Relaxed crystal structures

Nb3V (Cmcm), relaxed in PBEsol:
{"group": "Cmcm", "cell": {"a": 8.871, "b": 9.208, "c": 3.215}, "sites": [["Nb", "4c", 0, 0.1293, 0.25], ["Nb", "8g", 0.2433, 0.3756, 0.25], ["V", "4c", 0, 0.6197, 0.25]]}
